Relaxed structures from a DFT study of these cases:
- an O vacancy with added S near the interface of amorphous SiO2 on amorphous InGaZnO4 (model 2)
- an O vacancy near the interface of amorphous SiO2 on amorphous InGaZnO4 (model 2)

They can include metastable forms and reference structures, such as a clean host or a free molecule. Learned potentials proposed many of the starting structures, and made any amorphous part.

A periodic cell (Ga20In20O149SSi35Zn20), relaxed in r2SCAN:
245
Lattice="11 0 0 0 11 0 0 0 26.7144" pbc="T T T"
In 0.06 9.049 0.03
O 6.984 1.418 0.081
In 8.601 6.122 0.133
O 3.468 9.106 0.134
Zn 8.966 1.063 0.232
Zn 10.633 3.495 0.599
S 6.79 4.31 0.711
O 6.826 7.215 0.815
O 6.909 9.757 0.962
O 9.797 10.498 1.035
Ga 2.567 10.55 1.115
O 9.783 7.736 1.201
Zn 2.711 7.598 1.261
Zn 6.088 0.457 1.52
Zn 2.328 2.579 1.685
O 3.999 6.266 1.691
O 9.508 2.352 1.787
O 1.457 9.184 1.834
O 4.255 0.018 1.854
O 0.986 4.062 1.99
O 9.178 5.339 2.15
O 1.642 0.868 2.154
Zn 10.788 6.479 2.323
In 8.532 9.175 2.277
Zn 10.58 0.714 2.442
In 5.817 6.548 2.534
In 7.927 3.366 2.708
O 3.559 3.32 2.909
O 1.526 6.818 2.944
O 6.565 1.79 3.24
In 2.898 5.244 3.188
O 7.539 7.608 3.483
Ga 4.528 10.198 3.499
O 8.923 10.765 3.573
O 6.824 5.051 3.745
Ga 1.612 8.569 3.656
O 3.506 8.708 3.745
In 0.106 3.605 3.806
O 6.332 10.114 3.802
Ga 8.562 5.972 3.871
Zn 4.789 2.343 3.994
O 0.166 1.622 4.238
Zn 1.92 0.809 4.263
O 9.184 4.022 4.436
O 4.476 6.234 4.414
O 3.853 0.593 4.518
Ga 7.344 0.566 4.493
O 10.123 6.728 4.472
O 0.912 9.998 4.634
Zn 10.096 0.102 5.149
O 1.582 4.62 5.075
Zn 6.884 8.611 5.135
Ga 5.742 5.132 5.364
Ga 3.721 7.678 5.458
O 8.621 1.341 5.644
O 4.586 3.603 5.563
O 1.793 7.761 5.574
O 5.015 8.983 5.994
Ga 2.791 3.591 6.133
O 8.271 9.559 6.137
O 6.18 0.936 6.232
In 0.267 6.314 6.161
O 6.65 6.719 6.17
O 2.36 1.783 6.289
In 9.047 3.228 6.448
O 7.044 4.201 6.447
In 4.304 0.042 6.528
Ga 1.084 9.464 6.478
O 10.973 10.961 6.937
O 3.984 6.626 7.029
O 9.557 5.285 7.15
Zn 7.875 0.366 7.308
Zn 6.162 2.655 7.284
O 2.673 9.889 7.291
Ga 0.897 1.462 7.429
O 10.899 3.002 7.444
Ga 7.741 5.775 7.354
Zn 5.552 7.728 7.518
O 10.869 8.306 7.467
Ga 9.046 8.821 7.598
O 2.832 4.088 7.894
O 8.053 2.238 8.15
O 1.077 6.07 8.205
Ga 2.979 5.923 8.369
O 8.212 7.383 8.382
O 4.434 0.605 8.594
Zn 0.01 4.482 8.706
O 8.376 10.107 8.812
Zn 3.348 2.477 8.866
O 5.416 3.043 9.017
O 1.673 1.409 9.103
O 7.198 5.224 9.098
O 5.41 8.719 9.082
Ga 0.667 7.804 9.243
In 3.535 9.707 9.19
O 2.58 7.735 9.553
Ga 8.603 2.682 9.831
O 4.172 5.738 9.818
Ga 8.722 6.16 9.838
Ga 5.655 4.625 9.935
O 0.506 9.563 10.048
Zn 9.837 10.56 10.04
O 9.966 1.493 10.19
O 9.494 4.366 10.172
O 10.34 7.049 10.255
In 7.038 8.939 10.315
In 5.277 1.325 10.444
Ga 0.7 1.982 10.529
O 3.689 2.629 10.846
O 1.046 3.806 10.832
O 7.356 2.144 11.117
Ga 3.708 7.078 11.129
O 3.502 10.593 11.074
O 7.889 7.116 11.196
O 6.103 10.614 11.333
O 8.736 9.733 11.544
Ga 2.746 3.909 11.655
In 1.575 10.114 11.749
O 5.902 4.73 11.769
Zn 10.584 4.664 11.927
O 5.308 7.857 11.881
O 0.923 1.101 12.114
O 2.987 5.68 12.233
In 9.668 7.942 12.262
O 2.713 8.264 12.278
In 7.644 0.393 12.458
Zn 6.934 3.384 12.683
In 6.698 6.406 12.782
In 4.406 9.639 12.773
O 10.782 6.292 12.866
Zn 1.477 7.027 13.151
O 0.303 9.071 13.298
O 2.615 3.406 13.427
O 6.199 1.832 13.501
O 8.093 4.732 13.534
O 10.356 3.464 13.626
O 8.172 7.583 13.843
O 2.449 10.485 13.811
O 9.002 0.744 13.866
In 0.97 2.101 13.904
O 5.611 10.474 14.21
In 3.492 5.067 14.255
O 5.297 6.213 14.421
Si 1.139 9.851 14.488
Si 9.187 4.103 14.587
Si 5.629 0.991 14.775
O 0.18 0.069 15.017
O 2.176 6.485 15.047
Si 9.537 0 15.163
O 4.175 1.545 15.25
O 8.967 9.513 15.345
Si 8.169 8.122 15.366
O 8.31 3.044 15.455
O 4.024 8.226 15.603
O 1.661 2.483 15.747
Si 5.308 7.24 15.711
O 9.859 5.037 15.753
O 6.601 8.166 15.801
O 1.43 8.894 15.75
Si 2.518 7.742 16.026
O 6.616 1.156 16.067
Si 3.186 2.428 16.153
O 3.896 4.002 16.166
O 9.206 0.806 16.516
Si 7.997 1.874 16.52
O 8.863 7.253 16.519
O 5.118 6.236 16.968
Si 9.399 5.849 17.083
Si 4.668 4.761 17.441
O 2.538 7.446 17.598
O 3.198 1.979 17.692
O 5.928 3.896 17.875
O 8.239 5.081 17.909
O 7.983 2.44 18.033
O 10.559 6.175 18.16
O 0.761 0.825 18.372
Si 7.407 3.854 18.54
O 3.663 4.857 18.674
Si 2.031 1.798 18.791
Si 2.559 7.927 19.142
O 9.837 9.81 19.201
O 1.426 3.218 19.269
O 2.957 9.48 19.315
Si 10.843 0.079 19.501
Si 10.854 6.576 19.71
O 1.115 7.575 19.747
O 2.88 1.08 19.977
O 3.627 7.092 20
O 7.371 3.929 20.151
Si 3.817 5.506 20.16
O 9.926 1.185 20.276
O 9.684 7.465 20.419
Si 2.535 10.574 20.447
O 0.153 5.188 20.512
Si 9.276 9.032 20.563
O 0.939 10.495 20.555
Si 1.285 4.027 20.666
O 5.294 5.368 20.734
O 7.687 9.08 20.938
O 2.686 4.77 21.044
Si 6.48 4.503 21.387
Si 9.35 0.658 21.707
O 7.724 0.593 21.771
O 0.995 2.899 21.787
O 9.802 10.053 21.773
O 3.179 10.313 21.874
O 5.744 3.29 22.163
Si 7.239 10.069 22.181
O 5.661 9.864 22.337
O 7.335 5.443 22.356
O 9.957 1.607 22.859
Si 4.342 10.557 22.945
O 4.704 1.105 23.19
Si 0.399 2.294 23.154
O 8.743 7.533 23.33
O 9.687 5.154 23.406
Si 5.148 2.614 23.481
Si 8.291 5.981 23.552
O 7.903 9.894 23.663
O 1.253 1.187 23.998
O 3.799 3.337 24.082
O 0.417 3.495 24.218
O 1.048 6 24.291
Si 8.886 8.793 24.348
O 3.812 9.909 24.317
Si 10.823 4.954 24.512
O 6.315 2.731 24.619
O 10.365 9.19 24.795
O 3.339 7.327 24.873
O 7.684 5.794 25.005
Si 2.147 6.364 25.425
Si 4.014 8.724 25.387
O 5.616 8.555 25.516
Si 1.06 1.238 25.625
Si 3.322 3.427 25.627
O 8.177 8.423 25.788
O 2.815 4.928 25.935
O 10.627 1.788 26.136
O 10.298 4.966 26.067
O 2.15 2.401 26.197
Si 6.178 2.715 26.23
O 1.478 10.822 26.281
O 4.556 2.788 26.512
O 1.366 7.147 26.606
Si 6.782 8.543 26.602

A periodic cell (Ga20In20O149SSi35Zn20, charge +1, net moment 1 μB), relaxed in r2SCAN:
245
Lattice="11 0 0 0 11 0 0 0 26.7144" pbc="T T T"
O 1.356 6.969 0.048
In 0.025 9.07 0.029
O 6.951 1.381 0.099
In 8.536 6.108 0.111
O 3.408 9.118 0.144
Zn 8.901 1.016 0.236
Zn 10.538 3.408 0.546
S 6.75 4.285 0.722
O 6.804 7.21 0.803
O 6.926 9.746 0.98
O 9.799 7.693 1.12
O 9.776 10.491 1.082
Ga 2.528 10.558 1.136
Zn 2.752 7.65 1.325
Zn 6.066 0.42 1.548
Zn 2.281 2.628 1.633
Zn 0.077 6.211 1.67
O 4.006 6.286 1.724
O 9.448 2.316 1.775
O 1.412 9.175 1.842
O 0.895 4.106 1.892
O 4.227 10.995 1.871
O 9.234 5.341 2.127
O 1.623 0.901 2.151
In 8.568 9.133 2.272
Zn 10.58 0.751 2.432
In 5.845 6.552 2.54
In 7.939 3.407 2.731
O 3.442 3.328 2.952
O 1.43 6.757 2.961
O 6.558 1.821 3.265
In 2.922 5.3 3.252
O 7.563 7.637 3.454
Ga 4.489 10.17 3.516
O 8.906 10.776 3.599
O 6.886 5.096 3.738
Ga 1.489 8.502 3.663
O 3.415 8.707 3.744
In 0.149 3.643 3.782
Ga 8.694 6.045 3.812
O 6.306 10.12 3.789
Zn 4.759 2.36 3.956
O 0.148 1.645 4.224
Zn 1.912 0.838 4.266
O 9.243 4.049 4.442
O 4.505 6.267 4.424
O 3.843 0.594 4.52
Ga 7.297 0.571 4.502
O 0.818 9.991 4.626
O 9.982 6.906 4.733
Zn 10.094 0.073 5.124
O 1.593 4.64 5.075
Zn 6.907 8.603 5.127
Ga 5.787 5.146 5.339
O 4.606 3.624 5.536
Ga 3.694 7.706 5.454
O 1.76 7.774 5.574
O 8.655 1.308 5.654
O 5.008 9.007 5.958
Ga 2.81 3.608 6.116
O 8.261 9.58 6.15
O 6.214 0.95 6.214
In 0.235 6.318 6.221
O 6.638 6.73 6.18
O 2.355 1.804 6.256
In 9.077 3.254 6.447
O 7.072 4.201 6.421
In 4.314 0.047 6.522
Ga 1.069 9.456 6.479
O 10.965 10.992 6.893
O 3.949 6.673 7.025
O 9.55 5.261 7.243
Zn 7.884 0.352 7.336
Zn 6.166 2.68 7.268
O 2.658 9.914 7.274
Ga 0.909 1.481 7.412
Ga 7.744 5.786 7.352
O 10.906 3.008 7.458
Zn 5.539 7.741 7.506
O 10.87 8.335 7.506
Ga 9.037 8.812 7.604
O 2.858 4.096 7.876
O 8.029 2.238 8.131
O 1.075 6.065 8.223
Ga 2.973 5.937 8.366
O 8.195 7.386 8.389
O 4.437 0.618 8.574
Zn 0.014 4.475 8.76
O 8.372 10.103 8.819
Zn 3.361 2.486 8.851
O 5.412 3.046 8.998
O 1.691 1.416 9.081
O 7.185 5.215 9.084
O 5.404 8.755 9.05
In 3.519 9.715 9.182
Ga 0.66 7.814 9.268
O 2.573 7.748 9.554
Ga 8.59 2.667 9.833
O 4.168 5.746 9.807
Ga 8.714 6.142 9.837
Ga 5.649 4.634 9.935
O 9.968 1.485 10.137
O 0.496 9.571 10.061
Zn 9.812 10.547 10.077
O 9.467 4.347 10.198
O 10.329 7.039 10.253
In 7.014 8.909 10.325
In 5.266 1.308 10.454
Ga 0.694 1.975 10.505
O 3.7 2.655 10.816
O 1.033 3.808 10.789
O 7.337 2.115 11.102
Ga 3.703 7.08 11.128
O 3.497 10.612 11.062
O 7.88 7.093 11.194
O 6.085 10.594 11.327
Ga 2.727 3.922 11.635
O 8.71 9.713 11.554
O 5.897 4.718 11.762
In 1.572 10.118 11.755
Zn 10.564 4.645 11.94
O 5.313 7.856 11.857
O 0.916 1.108 12.092
O 2.979 5.683 12.222
In 9.657 7.927 12.27
O 2.719 8.271 12.275
In 7.6 0.357 12.491
Zn 6.938 3.372 12.673
In 6.692 6.39 12.786
In 4.399 9.633 12.769
O 10.789 6.284 12.851
Zn 1.474 7.035 13.16
O 0.305 9.058 13.295
O 2.603 3.397 13.396
O 6.171 1.836 13.488
O 8.093 4.72 13.519
O 10.352 3.456 13.622
O 8.168 7.563 13.841
O 2.438 10.489 13.803
O 8.995 0.737 13.852
In 0.962 2.088 13.897
O 5.625 10.479 14.186
In 3.475 5.052 14.252
O 5.279 6.208 14.407
Si 1.133 9.846 14.487
Si 9.18 4.094 14.585
Si 5.615 0.994 14.771
O 0.17 0.067 15.003
O 2.169 6.483 15.038
O 4.156 1.527 15.245
Si 9.525 10.992 15.153
O 8.96 9.503 15.324
O 8.302 3.031 15.442
Si 8.162 8.112 15.364
O 4.016 8.223 15.594
O 1.654 2.494 15.73
O 9.846 5.032 15.747
Si 5.298 7.232 15.703
O 1.427 8.892 15.748
O 6.59 8.158 15.785
Si 2.513 7.737 16.025
O 6.605 1.155 16.056
Si 3.175 2.42 16.151
O 3.891 3.991 16.157
O 9.193 0.793 16.506
Si 7.988 1.867 16.514
O 8.853 7.247 16.519
O 5.108 6.225 16.955
Si 9.388 5.841 17.082
Si 4.659 4.752 17.436
O 2.533 7.436 17.593
O 3.178 1.973 17.688
O 5.918 3.886 17.869
O 8.227 5.072 17.905
O 7.976 2.431 18.025
O 10.55 6.165 18.157
O 0.744 0.816 18.365
Si 7.397 3.843 18.535
O 3.651 4.847 18.666
Si 2.013 1.789 18.789
Si 2.552 7.914 19.14
O 9.822 9.8 19.192
O 1.405 3.206 19.272
O 2.944 9.469 19.312
Si 10.826 0.07 19.494
Si 10.843 6.568 19.706
O 1.108 7.561 19.744
O 2.864 1.071 19.973
O 3.622 7.079 19.997
O 7.358 3.906 20.146
Si 3.804 5.492 20.156
O 9.905 1.176 20.267
O 9.673 7.456 20.415
Si 2.518 10.565 20.44
O 0.134 5.18 20.513
Si 9.26 9.021 20.551
O 0.921 10.489 20.551
Si 1.266 4.022 20.665
O 5.277 5.338 20.738
O 7.67 9.062 20.927
O 2.669 4.76 21.039
Si 6.468 4.477 21.381
Si 9.32 0.648 21.692
O 7.693 0.576 21.755
O 0.973 2.905 21.8
O 9.778 10.045 21.764
O 3.163 10.306 21.867
O 5.744 3.262 22.171
Si 7.217 10.05 22.166
O 7.333 5.421 22.341
O 5.642 9.819 22.341
O 9.92 1.6 22.848
Si 4.325 10.52 22.941
Si 0.362 2.281 23.147
O 4.715 1.058 23.212
O 8.729 7.522 23.327
O 9.684 5.156 23.416
Si 5.149 2.573 23.48
Si 8.276 5.97 23.538
O 7.887 9.89 23.651
O 1.214 1.161 23.988
O 3.788 3.282 24.082
O 0.375 3.463 24.242
Si 8.863 8.787 24.334
O 3.764 9.861 24.301
O 1.043 5.968 24.37
Si 10.803 4.931 24.528
O 6.303 2.708 24.634
O 10.342 9.186 24.797
O 7.652 5.773 24.985
O 3.289 7.297 24.974
Si 3.972 8.715 25.407
Si 2.146 6.279 25.511
Si 1.017 1.201 25.607
Si 3.314 3.353 25.622
O 5.573 8.572 25.551
O 8.142 8.424 25.77
O 2.838 4.853 25.972
O 10.573 1.724 26.126
O 10.265 4.949 26.088
O 2.113 2.355 26.191
Si 6.154 2.676 26.239
O 1.432 10.795 26.29
O 4.531 2.711 26.525
Si 6.765 8.551 26.604

A periodic cell (Ga20In20O149SSi35Zn20, charge +1, net moment 1 μB), relaxed in r2SCAN:
245
Lattice="11 0 0 0 11 0 0 0 26.7144" pbc="T T T"
In 0.083 9.045 0.043
O 6.984 1.431 0.089
In 8.609 6.139 0.118
O 3.472 9.109 0.149
Zn 8.965 1.086 0.229
Zn 10.632 3.503 0.598
S 6.8 4.318 0.703
O 6.836 7.226 0.833
O 6.918 9.765 0.961
Ga 2.571 10.547 1.13
O 9.794 10.518 1.076
O 9.79 7.753 1.213
Zn 2.716 7.593 1.26
Zn 6.076 0.459 1.499
Zn 2.316 2.572 1.667
O 3.998 6.249 1.681
O 9.513 2.35 1.798
O 1.455 9.189 1.847
O 4.255 0.025 1.877
O 0.984 4.057 1.995
O 9.178 5.349 2.14
O 1.637 0.864 2.187
Zn 10.79 6.479 2.333
In 8.509 9.148 2.285
Zn 10.573 0.706 2.479
In 5.816 6.529 2.528
In 7.926 3.37 2.701
O 3.538 3.299 2.911
O 1.537 6.821 2.929
In 2.891 5.233 3.177
O 6.566 1.8 3.252
O 7.543 7.601 3.491
Ga 4.553 10.191 3.514
O 8.989 10.768 3.557
O 6.831 5.048 3.74
Ga 1.618 8.564 3.663
O 3.517 8.708 3.745
In 0.109 3.587 3.809
O 6.372 10.123 3.803
Ga 8.569 5.964 3.872
Zn 4.775 2.338 3.99
O 0.134 1.587 4.219
Zn 1.924 0.816 4.322
O 9.186 4.009 4.429
O 4.478 6.221 4.4
O 3.874 0.577 4.546
Ga 7.312 0.598 4.525
O 10.139 6.717 4.457
O 0.897 9.989 4.646
O 1.577 4.622 5.061
Zn 6.912 8.597 5.146
Zn 10.063 -0.001 5.197
Ga 5.743 5.124 5.358
Ga 3.735 7.665 5.448
O 8.646 1.312 5.646
O 4.586 3.594 5.56
O 1.806 7.754 5.564
O 5.045 8.97 5.978
Ga 2.787 3.597 6.12
O 8.371 9.547 6.071
O 6.214 0.929 6.238
O 2.301 1.799 6.22
In 0.268 6.305 6.165
O 6.652 6.715 6.157
In 9.056 3.237 6.449
O 7.048 4.194 6.432
In 4.351 0.001 6.544
Ga 1.108 9.445 6.486
O 10.986 10.96 6.931
O 3.993 6.616 7.016
O 9.555 5.291 7.123
Zn 7.892 0.389 7.348
Zn 6.16 2.67 7.293
Ga 7.748 5.776 7.341
O 2.693 9.883 7.285
Ga 0.892 1.477 7.423
O 10.898 3.015 7.45
Zn 5.556 7.708 7.525
O 10.887 8.303 7.462
Ga 9.065 8.815 7.591
O 2.834 4.081 7.881
O 8.052 2.256 8.143
O 1.084 6.061 8.202
Ga 2.984 5.923 8.364
O 8.21 7.386 8.361
O 4.44 0.614 8.584
Zn 0.056 4.464 8.757
O 8.383 10.107 8.779
Zn 3.361 2.483 8.865
O 5.416 3.046 9.02
O 1.687 1.411 9.08
O 7.199 5.227 9.078
O 5.417 8.749 9.051
Ga 0.674 7.804 9.248
In 3.531 9.713 9.201
O 2.585 7.735 9.541
Ga 8.607 2.68 9.837
O 4.182 5.745 9.804
Ga 8.722 6.158 9.829
Ga 5.664 4.633 9.934
O 0.51 9.568 10.036
Zn 9.826 10.552 10.047
O 9.978 1.488 10.142
O 9.489 4.364 10.17
O 10.333 7.055 10.237
In 7.011 8.921 10.337
In 5.271 1.329 10.461
Ga 0.707 1.972 10.514
O 3.679 2.631 10.838
O 1.039 3.809 10.789
O 7.358 2.133 11.112
Ga 3.71 7.075 11.129
O 3.498 10.604 11.075
O 7.885 7.104 11.187
O 6.092 10.612 11.327
O 8.72 9.726 11.529
Ga 2.733 3.915 11.646
In 1.568 10.114 11.749
O 5.911 4.727 11.76
Zn 10.574 4.651 11.934
O 5.316 7.866 11.859
O 0.918 1.104 12.102
O 2.991 5.679 12.224
In 9.663 7.938 12.26
O 2.715 8.264 12.269
In 7.618 0.377 12.479
Zn 6.944 3.382 12.683
O 10.789 6.292 12.842
In 6.699 6.4 12.786
In 4.392 9.636 12.785
Zn 1.479 7.028 13.156
O 0.301 9.068 13.288
O 2.589 3.409 13.411
O 6.18 1.841 13.49
O 8.099 4.737 13.523
O 10.354 3.465 13.62
O 9.005 0.747 13.849
O 8.171 7.585 13.832
O 2.443 10.482 13.803
In 0.959 2.094 13.906
O 5.625 10.483 14.193
In 3.479 5.055 14.26
O 5.284 6.21 14.405
Si 1.132 9.848 14.485
Si 9.186 4.107 14.586
Si 5.622 0.999 14.773
O 0.174 0.07 15.005
O 2.171 6.485 15.041
Si 9.529 0.005 15.154
O 4.164 1.537 15.246
O 8.953 9.521 15.327
O 8.304 3.045 15.441
Si 8.165 8.124 15.359
O 4.019 8.226 15.587
O 1.656 2.483 15.741
Si 5.3 7.235 15.7
O 1.423 8.891 15.743
O 9.857 5.04 15.75
O 6.596 8.157 15.786
Si 2.515 7.742 16.023
O 6.612 1.165 16.059
Si 3.178 2.419 16.158
O 3.888 3.994 16.165
O 9.201 0.812 16.505
Si 7.993 1.882 16.515
O 8.871 7.261 16.507
O 5.106 6.23 16.953
Si 9.393 5.854 17.08
Si 4.659 4.758 17.441
O 2.54 7.453 17.594
O 3.188 1.971 17.695
O 5.918 3.894 17.877
O 8.219 5.093 17.891
O 7.983 2.45 18.026
O 10.545 6.173 18.167
O 0.752 0.824 18.384
Si 7.401 3.863 18.535
O 3.654 4.862 18.671
Si 2.025 1.796 18.801
Si 2.552 7.931 19.14
O 9.828 9.812 19.218
O 1.422 3.217 19.276
O 2.949 9.484 19.319
Si 10.836 0.08 19.515
Si 10.848 6.578 19.714
O 1.106 7.58 19.739
O 2.874 1.08 19.988
O 3.618 7.096 20
O 7.373 3.942 20.147
Si 3.813 5.511 20.158
O 9.921 1.185 20.295
O 9.68 7.464 20.433
O 0.153 5.192 20.519
Si 2.529 10.574 20.456
Si 9.272 9.03 20.578
O 0.932 10.497 20.571
Si 1.285 4.032 20.67
O 5.292 5.378 20.729
O 2.688 4.77 21.047
O 7.683 9.077 20.958
Si 6.481 4.519 21.379
Si 9.35 0.656 21.725
O 7.724 0.593 21.799
O 0.995 2.907 21.8
O 9.796 10.049 21.794
O 3.171 10.309 21.885
O 5.749 3.308 22.167
Si 7.233 10.069 22.194
O 7.336 5.465 22.348
O 5.655 9.868 22.354
O 9.962 1.603 22.879
Si 4.334 10.565 22.949
O 4.693 1.117 23.183
Si 0.403 2.295 23.161
O 9.678 5.13 23.412
O 8.787 7.528 23.357
Si 5.144 2.622 23.472
Si 8.296 5.981 23.546
O 7.887 9.882 23.683
O 1.26 1.188 24.011
O 3.798 3.345 24.088
O 0.426 3.492 24.237
O 1.035 6.01 24.294
O 3.814 9.93 24.335
Si 8.888 8.8 24.36
Si 10.822 4.949 24.512
O 6.311 2.729 24.617
O 10.353 9.237 24.832
O 3.33 7.34 24.88
O 7.677 5.799 25.001
Si 2.139 6.372 25.422
Si 4.011 8.734 25.392
O 5.612 8.552 25.526
Si 1.063 1.24 25.632
Si 3.32 3.437 25.629
O 8.182 8.41 25.801
O 2.802 4.935 25.938
O 10.296 4.972 26.071
O 10.63 1.788 26.153
O 2.155 2.401 26.215
Si 6.173 2.721 26.222
O 1.474 10.828 26.307
O 4.556 2.808 26.522
O 1.362 7.157 26.61
Si 6.782 8.544 26.604

A periodic cell (Ga20In20O149SSi35Zn20, charge +1, net moment 1 μB), relaxed in r2SCAN:
245
Lattice="11 0 0 0 11 0 0 0 26.7144" pbc="T T T"
O 6.93 1.398 0.002
In 0.007 9.035 0.03
In 8.611 6.082 0.128
O 3.471 9.105 0.137
Zn 8.932 1.086 0.233
Zn 10.635 3.481 0.602
S 6.798 4.274 0.729
O 6.823 7.138 0.805
O 6.866 9.663 0.892
Zn 5.832 0.25 1.016
Ga 2.505 10.533 1.116
O 9.728 10.505 1.06
Zn 2.687 7.586 1.247
O 9.746 7.746 1.216
Zn 2.322 2.574 1.679
O 3.987 6.262 1.681
O 4.196 0.04 1.839
O 9.494 2.346 1.779
O 1.413 9.176 1.835
O 0.983 4.056 1.989
O 1.619 0.865 2.172
O 9.185 5.337 2.161
Zn 10.779 6.506 2.329
In 8.474 9.196 2.284
Zn 10.576 0.741 2.442
In 5.805 6.544 2.534
In 7.943 3.376 2.742
O 1.526 6.829 2.94
O 3.508 3.305 2.959
In 2.889 5.25 3.184
O 6.608 1.94 3.454
O 7.531 7.634 3.474
Ga 4.568 10.236 3.487
O 8.963 10.811 3.593
Ga 1.605 8.582 3.656
O 3.502 8.763 3.738
In 0.123 3.619 3.818
O 6.837 5.09 3.752
O 6.373 10.134 3.784
Ga 8.564 5.997 3.87
Zn 4.807 2.392 4.009
Zn 1.938 0.854 4.287
O 0.16 1.631 4.258
O 4.476 6.252 4.401
O 3.88 0.609 4.525
Ga 7.327 0.603 4.52
O 9.206 4.024 4.456
O 10.124 6.75 4.471
O 0.865 10.01 4.64
O 1.58 4.652 5.085
Zn 6.899 8.621 5.141
Zn 10.115 0.06 5.155
Ga 5.751 5.152 5.365
Ga 3.728 7.7 5.44
O 4.593 3.636 5.599
O 1.796 7.786 5.556
O 8.682 1.278 5.705
O 5.035 8.997 5.977
Ga 2.793 3.625 6.138
O 8.325 9.541 6.111
In 0.263 6.322 6.167
O 6.649 6.728 6.173
O 6.235 0.926 6.26
O 2.352 1.813 6.255
O 7.065 4.207 6.433
In 4.336 0.037 6.529
In 9.068 3.248 6.46
Ga 1.099 9.459 6.484
O 10.989 10.983 6.917
O 3.977 6.648 7.012
O 9.563 5.302 7.146
Zn 6.161 2.682 7.274
O 2.685 9.905 7.28
Zn 7.887 0.358 7.363
Ga 0.911 1.49 7.417
Ga 7.75 5.782 7.353
O 10.904 3.018 7.465
Zn 5.549 7.732 7.519
O 10.882 8.321 7.469
Ga 9.052 8.81 7.603
O 2.824 4.101 7.905
O 8.037 2.256 8.145
O 1.084 6.083 8.201
Ga 2.986 5.948 8.368
O 8.208 7.383 8.385
O 4.441 0.623 8.582
Zn 0.067 4.479 8.757
O 8.385 10.1 8.809
Zn 3.367 2.49 8.861
O 5.413 3.055 9.007
O 1.695 1.419 9.084
O 7.211 5.212 9.089
O 5.418 8.755 9.057
In 3.534 9.72 9.192
Ga 0.674 7.813 9.251
O 2.588 7.745 9.544
Ga 8.608 2.684 9.838
O 4.194 5.761 9.801
Ga 8.731 6.152 9.839
Ga 5.666 4.639 9.937
O 0.515 9.576 10.04
O 9.976 1.49 10.145
Zn 9.828 10.551 10.068
O 9.499 4.362 10.179
O 10.342 7.056 10.247
In 7.02 8.914 10.338
In 5.28 1.322 10.455
Ga 0.704 1.978 10.51
O 3.702 2.646 10.831
O 1.048 3.812 10.79
O 7.354 2.132 11.107
Ga 3.72 7.082 11.129
O 3.505 10.611 11.069
O 7.893 7.099 11.196
O 6.098 10.608 11.328
O 8.724 9.721 11.547
Ga 2.74 3.921 11.642
In 1.578 10.118 11.749
O 5.907 4.726 11.764
Zn 10.582 4.652 11.938
O 5.326 7.866 11.861
O 0.923 1.108 12.096
O 2.996 5.684 12.222
In 9.669 7.934 12.27
O 2.727 8.27 12.27
In 7.619 0.373 12.484
Zn 6.941 3.379 12.681
O 10.8 6.29 12.849
In 6.704 6.397 12.79
In 4.403 9.64 12.777
Zn 1.487 7.036 13.159
O 0.312 9.066 13.29
O 2.602 3.407 13.404
O 6.182 1.838 13.49
O 8.101 4.729 13.52
O 10.358 3.462 13.618
O 8.179 7.573 13.841
O 2.448 10.489 13.802
O 9.009 0.744 13.852
In 0.966 2.093 13.9
O 5.632 10.48 14.192
In 3.484 5.057 14.258
O 5.288 6.213 14.407
Si 1.141 9.851 14.485
Si 9.187 4.1 14.583
Si 5.624 0.996 14.772
O 0.18 0.071 15.004
O 2.179 6.489 15.044
Si 9.535 -0.001 15.154
O 4.165 1.532 15.243
O 8.966 9.513 15.327
O 8.307 3.037 15.438
Si 8.173 8.119 15.365
O 4.027 8.228 15.595
O 1.66 2.49 15.734
O 9.853 5.035 15.747
Si 5.307 7.236 15.704
O 1.434 8.896 15.745
O 6.602 8.158 15.789
Si 2.522 7.746 16.028
O 6.613 1.16 16.058
Si 3.181 2.418 16.153
O 3.896 3.99 16.159
O 9.203 0.804 16.506
Si 7.996 1.875 16.513
O 8.873 7.256 16.517
O 5.115 6.226 16.954
Si 9.392 5.845 17.081
Si 4.659 4.756 17.437
O 2.544 7.459 17.599
O 3.184 1.965 17.689
O 5.912 3.888 17.883
O 8.218 5.083 17.892
O 7.981 2.443 18.023
O 10.551 6.153 18.163
O 0.746 0.814 18.374
Si 7.398 3.853 18.534
O 3.639 4.863 18.656
Si 2.017 1.788 18.791
Si 2.546 7.928 19.148
O 9.827 9.797 19.202
O 1.411 3.21 19.263
O 2.948 9.478 19.34
Si 10.827 0.07 19.503
Si 10.844 6.566 19.71
O 1.095 7.578 19.736
O 2.865 1.077 19.982
O 3.602 7.084 20.011
O 7.372 3.922 20.146
Si 3.804 5.499 20.148
O 9.901 1.168 20.28
O 9.667 7.448 20.416
O 0.155 5.184 20.52
Si 2.516 10.576 20.463
Si 9.261 9.015 20.556
O 0.919 10.496 20.567
Si 1.281 4.017 20.662
O 5.292 5.366 20.696
O 7.668 9.064 20.925
O 2.689 4.745 21.039
Si 6.461 4.494 21.366
Si 9.335 0.638 21.712
O 7.71 0.573 21.794
O 0.987 2.885 21.783
O 9.779 10.029 21.779
O 3.144 10.332 21.903
O 5.699 3.285 22.129
Si 7.214 10.045 22.167
O 5.632 9.861 22.314
O 7.301 5.425 22.358
O 9.95 1.586 22.863
Si 4.33 10.559 22.948
Si 0.394 2.273 23.145
O 4.708 1.1 23.219
O 8.778 7.474 23.326
O 9.649 5.068 23.403
Si 5.117 2.627 23.459
Si 8.276 5.934 23.546
O 7.856 9.825 23.656
O 1.242 1.161 23.998
O 3.756 3.33 24.065
O 0.432 3.469 24.222
O 0.988 5.999 24.285
Si 8.874 8.75 24.323
O 3.828 9.913 24.336
Si 10.798 4.913 24.5
O 6.287 2.797 24.594
O 10.33 9.205 24.798
O 3.27 7.328 24.86
O 7.672 5.76 25.005
Si 2.089 6.356 25.415
Si 3.985 8.697 25.377
O 5.581 8.449 25.491
Si 1.034 1.222 25.618
Si 3.281 3.423 25.607
O 8.172 8.342 25.761
O 2.761 4.919 25.923
O 10.603 1.772 26.138
O 10.287 4.933 26.063
O 2.134 2.375 26.203
Si 6.151 2.746 26.198
O 1.43 10.801 26.289
O 4.53 2.804 26.496
Si 6.767 8.425 26.548
O 1.325 7.143 26.61
